Relaxed structures from a DFT study of B2H6 adsorbed on bare monoclinic ZrO2(-111)

They can include metastable forms and reference structures, such as a clean host or a free molecule. Learned potentials proposed many of the starting structures, and made any amorphous part.

A slab (B2H6O72Zr36), relaxed in r2SCAN+rVV10 with the first 36 atoms held:
116
Lattice="11.9703 0 0 -4.9808 11.1149 0 0 0 30" pbc="T T F"
O 8.003 3.232 5
O 2.352 6.937 5
O -3.298 10.642 5
O 10.682 0.442 5.446
O 5.032 4.147 5.446
O -0.619 7.852 5.446
O 4.436 0.532 5.537
O -1.214 4.237 5.537
O 5.106 7.942 5.537
O 8.232 0.659 5.926
Zr 9.528 2.347 5.899
O 2.582 4.364 5.926
Zr 3.877 6.052 5.899
O -3.069 8.069 5.926
Zr -1.773 9.757 5.899
O 1.8 2.027 6.142
O 8.12 5.732 6.142
O 2.47 9.437 6.142
Zr 3.832 2.599 6.155
Zr -1.819 6.304 6.155
Zr 4.501 10.009 6.155
Zr 6.307 0.128 6.431
Zr 0.589 0.353 6.428
Zr 0.657 3.833 6.431
Zr 6.909 4.058 6.428
Zr 6.976 7.538 6.431
Zr 1.258 7.763 6.428
O 5.876 2.143 6.948
O 0.226 5.848 6.948
O 6.546 9.553 6.948
O -0.562 2.257 7.149
O 5.758 5.962 7.149
O 0.108 9.667 7.149
O 8.593 3.098 7.498
O 2.943 6.803 7.498
O -2.708 10.508 7.498
O 3.774 2.949 8.138
O -1.877 6.658 8.139
O 4.443 10.365 8.142
O 6.695 0.214 8.513
O 1.042 3.918 8.509
O 7.36 7.626 8.511
O 0.241 0.301 8.739
O 6.561 4.006 8.737
O 0.911 7.712 8.738
Zr -0.111 5.771 9.05
Zr 5.544 2.066 9.051
Zr 6.207 9.48 9.054
O 4.254 0.471 9.216
O -1.401 4.178 9.206
O 4.921 7.881 9.213
Zr -0.276 2.289 9.288
Zr 6.042 5.994 9.289
Zr 0.391 9.699 9.287
Zr 8.615 3.608 9.518
Zr 2.966 7.308 9.515
Zr -2.684 11.014 9.519
O 9.741 1.723 9.605
O 4.085 5.426 9.592
O -1.565 9.129 9.592
Zr 8.455 0.127 9.77
Zr 2.798 3.829 9.756
Zr -2.854 7.535 9.758
O 1.783 1.887 10.069
O 8.096 5.599 10.067
O 2.449 9.302 10.075
O 7.3 1.976 10.304
O 1.643 5.678 10.297
O -4.006 9.387 10.301
O 4.57 2.96 10.662
O -1.085 6.651 10.67
O 5.234 10.355 10.678
O -0.241 2.806 11.302
O 6.055 6.475 11.318
O 0.397 10.166 11.314
O 3.243 7.337 11.649
O 8.883 3.653 11.655
O -2.399 11.045 11.662
O 8.112 0.045 11.879
O 2.468 3.751 11.86
O -3.192 7.456 11.86
Zr 1.432 1.838 12.381
Zr 7.687 2.067 12.39
Zr 7.749 5.539 12.383
Zr 2.032 5.764 12.378
Zr 2.101 9.231 12.355
Zr -3.621 9.47 12.382
Zr 4.508 3.286 12.649
O 0.222 0.161 12.671
O 6.543 3.856 12.716
Zr -1.143 7 12.655
O 0.89 7.572 12.683
Zr 5.18 10.704 12.677
O 5.735 1.516 12.805
Zr -1.187 3.548 12.895
O 0.108 5.241 12.883
Zr 5.127 7.241 12.915
O 6.42 8.939 12.886
Zr -0.518 10.954 12.906
O 9.597 1.684 13.208
O 3.899 5.369 13.278
O -1.75 9.064 13.28
O 3.307 1.746 13.37
O -2.342 5.452 13.361
O 3.959 9.129 13.357
O 0.338 2.668 13.804
O 6.658 6.371 13.812
O 1.032 10.091 13.808
H 7.551 1.51 15.006
H 2.972 10.599 15.117
H 5.015 11.037 15.121
B 7.616 0.582 15.758
B 4.08 10.736 15.811
H 6.718 0.342 16.494
H 8.726 0.712 16.466
H 4.177 9.828 16.567

A slab (B2H6O72Zr36), relaxed in r2SCAN+rVV10 with the first 36 atoms held:
116
Lattice="11.9703 0 0 -4.9808 11.1149 0 0 0 30" pbc="T T F"
O 8.003 3.232 5
O 2.352 6.937 5
O -3.298 10.642 5
O 10.682 0.442 5.446
O 5.032 4.147 5.446
O -0.619 7.852 5.446
O 4.436 0.532 5.537
O -1.214 4.237 5.537
O 5.106 7.942 5.537
O 8.232 0.659 5.926
Zr 9.528 2.347 5.899
O 2.582 4.364 5.926
Zr 3.877 6.052 5.899
O -3.069 8.069 5.926
Zr -1.773 9.757 5.899
O 1.8 2.027 6.142
O 8.12 5.732 6.142
O 2.47 9.437 6.142
Zr 3.832 2.599 6.155
Zr -1.819 6.304 6.155
Zr 4.501 10.009 6.155
Zr 6.307 0.128 6.431
Zr 0.589 0.353 6.428
Zr 0.657 3.833 6.431
Zr 6.909 4.058 6.428
Zr 6.976 7.538 6.431
Zr 1.258 7.763 6.428
O 5.876 2.143 6.948
O 0.226 5.848 6.948
O 6.546 9.553 6.948
O -0.562 2.257 7.149
O 5.758 5.962 7.149
O 0.108 9.667 7.149
O 8.593 3.098 7.498
O 2.943 6.803 7.498
O -2.708 10.508 7.498
O 3.774 2.956 8.138
O -1.876 6.657 8.138
O 4.444 10.36 8.138
O 6.693 0.214 8.51
O 1.043 3.92 8.512
O 7.361 7.625 8.511
O 0.241 0.301 8.738
O 6.561 4.009 8.738
O 0.911 7.71 8.737
Zr 5.54 2.069 9.047
Zr -0.107 5.773 9.052
Zr 6.211 9.476 9.05
O 4.25 0.472 9.201
O -1.396 4.176 9.212
O 4.92 7.881 9.215
Zr -0.276 2.288 9.29
Zr 6.042 5.996 9.296
Zr 0.389 9.699 9.284
Zr 8.617 3.609 9.517
Zr 2.967 7.304 9.521
Zr -2.684 11.018 9.519
O 9.737 1.721 9.594
O 4.088 5.425 9.604
O -1.563 9.132 9.599
Zr 8.451 0.13 9.751
Zr 2.796 3.831 9.763
Zr -2.853 7.536 9.756
O 1.781 1.89 10.071
O 8.099 5.597 10.071
O 2.448 9.296 10.069
O 7.297 1.981 10.294
O 1.649 5.684 10.304
O -4.005 9.387 10.3
O 4.563 2.942 10.666
O -1.089 6.655 10.661
O 5.238 10.359 10.667
O -0.264 2.766 11.314
O 6.064 6.495 11.321
O 0.412 10.208 11.306
O 8.905 3.639 11.656
O 3.247 7.346 11.677
O -2.399 11.048 11.659
O 8.113 0.051 11.846
O 2.452 3.749 11.862
O -3.186 7.459 11.859
Zr 2.104 9.25 12.344
Zr 1.433 1.837 12.384
Zr 7.685 2.062 12.375
Zr 7.755 5.54 12.378
Zr 2.039 5.766 12.401
Zr -3.616 9.473 12.381
Zr 4.513 3.292 12.648
Zr -1.143 6.997 12.644
O 0.225 0.161 12.683
O 6.548 3.863 12.668
O 0.885 7.576 12.66
Zr 5.179 10.711 12.65
O 0.095 5.229 12.828
O 5.765 1.523 12.888
Zr -1.188 3.548 12.904
Zr 5.14 7.249 12.934
O 6.424 8.941 12.888
Zr -0.514 10.952 12.912
O 3.946 5.328 13.231
O 9.55 1.655 13.276
O -1.748 9.072 13.278
O 3.312 1.742 13.365
O -2.34 5.452 13.366
O 3.968 9.179 13.36
O 0.341 2.675 13.81
O 6.675 6.367 13.815
O 1.016 10.056 13.801
H 1.872 5.971 14.867
H 2.43 7.987 15.041
H 4.348 7.161 15.335
B 1.866 6.933 15.58
B 3.411 7.68 15.867
H 0.85 7.304 16.067
H 2.752 6.739 16.527
H 3.556 8.612 16.584

A slab (B2H6O72Zr36), relaxed in r2SCAN+rVV10 with the first 36 atoms held:
116
Lattice="11.9703 0 0 -4.9808 11.1149 0 0 0 30" pbc="T T F"
O 8.003 3.232 5
O 2.352 6.937 5
O -3.298 10.642 5
O 10.682 0.442 5.446
O 5.032 4.147 5.446
O -0.619 7.852 5.446
O 4.436 0.532 5.537
O -1.214 4.237 5.537
O 5.106 7.942 5.537
O 8.232 0.659 5.926
Zr 9.528 2.347 5.899
O 2.582 4.364 5.926
Zr 3.877 6.052 5.899
O -3.069 8.069 5.926
Zr -1.773 9.757 5.899
O 1.8 2.027 6.142
O 8.12 5.732 6.142
O 2.47 9.437 6.142
Zr 3.832 2.599 6.155
Zr -1.819 6.304 6.155
Zr 4.501 10.009 6.155
Zr 6.307 0.128 6.431
Zr 0.589 0.353 6.428
Zr 0.657 3.833 6.431
Zr 6.909 4.058 6.428
Zr 6.976 7.538 6.431
Zr 1.258 7.763 6.428
O 5.876 2.143 6.948
O 0.226 5.848 6.948
O 6.546 9.553 6.948
O -0.562 2.257 7.149
O 5.758 5.962 7.149
O 0.108 9.667 7.149
O 8.593 3.098 7.498
O 2.943 6.803 7.498
O -2.708 10.508 7.498
O 3.776 2.962 8.137
O -1.873 6.662 8.138
O 4.446 10.372 8.138
O 6.694 0.216 8.511
O 1.044 3.921 8.511
O 7.364 7.626 8.509
O 0.241 0.304 8.739
O 6.561 4.008 8.739
O 0.911 7.713 8.738
Zr -0.107 5.772 9.05
Zr 6.21 9.479 9.049
Zr 5.539 2.071 9.055
O 4.249 0.47 9.193
O -1.401 4.178 9.199
O 4.916 7.885 9.185
Zr -0.277 2.294 9.29
Zr 6.041 5.998 9.286
Zr 0.393 9.703 9.288
Zr 8.617 3.604 9.518
Zr 2.968 7.317 9.517
Zr -2.683 11.021 9.517
O 9.742 1.722 9.609
O 4.095 5.429 9.618
O -1.559 9.132 9.605
Zr 8.448 0.129 9.76
Zr 2.804 3.829 9.762
Zr -2.849 7.541 9.752
O 1.778 1.894 10.072
O 8.101 5.597 10.067
O 2.449 9.304 10.071
O 7.3 1.979 10.299
O 1.649 5.685 10.299
O -4.005 9.388 10.296
O 4.546 2.921 10.668
O -1.085 6.646 10.669
O 5.231 10.345 10.672
O -0.247 2.817 11.308
O 6.086 6.561 11.295
O 0.42 10.223 11.307
O 8.912 3.649 11.663
O 3.259 7.354 11.656
O -2.396 11.048 11.651
O 8.111 0.061 11.861
O 2.469 3.764 11.871
O -3.181 7.466 11.854
Zr 7.766 5.549 12.339
Zr 1.435 1.843 12.374
Zr 7.683 2.075 12.385
Zr 2.037 5.779 12.377
Zr 2.105 9.261 12.378
Zr -3.613 9.477 12.375
O 6.518 3.895 12.534
O 0.223 0.17 12.645
Zr 4.505 3.306 12.667
Zr -1.138 7.008 12.651
O 0.893 7.585 12.655
Zr 5.182 10.718 12.653
O 5.767 1.55 12.901
Zr -1.181 3.555 12.911
O 0.113 5.25 12.898
Zr 5.138 7.267 12.897
O 6.442 8.95 12.92
Zr -0.517 10.968 12.905
O 9.576 1.655 13.255
O 3.909 5.389 13.274
O -1.744 9.077 13.272
O 3.305 1.734 13.35
O -2.344 5.462 13.358
O 3.983 9.165 13.358
O 0.342 2.664 13.806
O 6.652 6.331 13.799
O 1.008 10.081 13.807
H 7.719 3.029 14.954
H 4.87 3.2 15.014
H 6.396 4.612 15.164
B 7.211 3.756 15.76
B 5.494 3.882 15.778
H 6.303 3.076 16.432
H 7.886 4.357 16.527
H 4.911 4.562 16.555

A slab (B2H6O72Zr36), relaxed in r2SCAN+rVV10 with the first 36 atoms held:
116
Lattice="11.9703 0 0 -4.9808 11.1149 0 0 0 30" pbc="T T F"
O 8.003 3.232 5
O 2.352 6.937 5
O -3.298 10.642 5
O 10.682 0.442 5.446
O 5.032 4.147 5.446
O -0.619 7.852 5.446
O 4.436 0.532 5.537
O -1.214 4.237 5.537
O 5.106 7.942 5.537
O 8.232 0.659 5.926
Zr 9.528 2.347 5.899
O 2.582 4.364 5.926
Zr 3.877 6.052 5.899
O -3.069 8.069 5.926
Zr -1.773 9.757 5.899
O 1.8 2.027 6.142
O 8.12 5.732 6.142
O 2.47 9.437 6.142
Zr 3.832 2.599 6.155
Zr -1.819 6.304 6.155
Zr 4.501 10.009 6.155
Zr 6.307 0.128 6.431
Zr 0.589 0.353 6.428
Zr 0.657 3.833 6.431
Zr 6.909 4.058 6.428
Zr 6.976 7.538 6.431
Zr 1.258 7.763 6.428
O 5.876 2.143 6.948
O 0.226 5.848 6.948
O 6.546 9.553 6.948
O -0.562 2.257 7.149
O 5.758 5.962 7.149
O 0.108 9.667 7.149
O 8.593 3.098 7.498
O 2.943 6.803 7.498
O -2.708 10.508 7.498
O 3.772 2.958 8.139
O -1.88 6.648 8.132
O 4.443 10.361 8.141
O 6.695 0.211 8.514
O 1.042 3.909 8.517
O 7.357 7.628 8.506
O 0.247 0.309 8.737
O 6.56 4.006 8.734
O 0.912 7.713 8.739
Zr 5.536 2.072 9.049
Zr -0.093 5.771 9.058
Zr 6.204 9.475 9.05
O 4.255 0.471 9.203
O 4.913 7.886 9.219
Zr -0.284 2.291 9.312
O -1.388 4.172 9.253
Zr 6.047 6 9.284
Zr 0.397 9.699 9.29
Zr 8.613 3.603 9.507
Zr 2.954 7.293 9.54
Zr -2.679 11.008 9.493
O 9.726 1.719 9.578
O 4.1 5.429 9.603
O -1.564 9.14 9.587
Zr -2.853 7.539 9.743
Zr 8.449 0.123 9.76
Zr 2.8 3.859 9.767
O 1.797 1.888 10.082
O 8.104 5.591 10.06
O 2.453 9.29 10.083
O 7.296 1.979 10.301
O 1.649 5.679 10.304
O -4.003 9.396 10.291
O -1.094 6.684 10.632
O 4.566 2.945 10.668
O 5.252 10.377 10.673
O 6.094 6.548 11.288
O 0.414 10.198 11.315
O -0.272 2.655 11.362
O -2.408 11.065 11.64
O 8.925 3.631 11.653
O 3.218 7.324 11.699
O -3.181 7.471 11.842
O 8.114 0.042 11.86
O 2.455 3.742 11.859
Zr 1.505 1.77 12.279
Zr 7.678 2.046 12.382
Zr 7.737 5.563 12.367
Zr 2.105 9.22 12.374
Zr -3.616 9.475 12.376
Zr 2.031 5.728 12.508
Zr 4.528 3.305 12.648
O 6.563 3.864 12.622
Zr -1.145 6.993 12.613
O 0.254 0.182 12.741
O 0.028 5.167 12.671
O 0.863 7.55 12.655
Zr 5.19 10.713 12.656
O 5.775 1.529 12.919
Zr -1.292 3.585 12.88
Zr 5.132 7.256 12.89
O 6.437 8.961 12.869
Zr -0.502 10.94 12.926
O 4.071 5.346 13.137
O 3.309 1.727 13.338
O 9.555 1.662 13.28
O -2.366 5.471 13.338
O -1.747 9.088 13.257
O 3.991 9.163 13.345
O 6.674 6.391 13.793
O 1.016 10.052 13.809
O 0.415 2.691 13.861
H 2.221 4.26 14.226
H 1.632 6.132 14.711
H -1.081 3.763 15.033
B 0.087 3.273 15.085
B 1.797 4.972 15.101
H 0.598 4.591 15.323
H 0.296 2.724 16.125
H 2.445 4.914 16.102
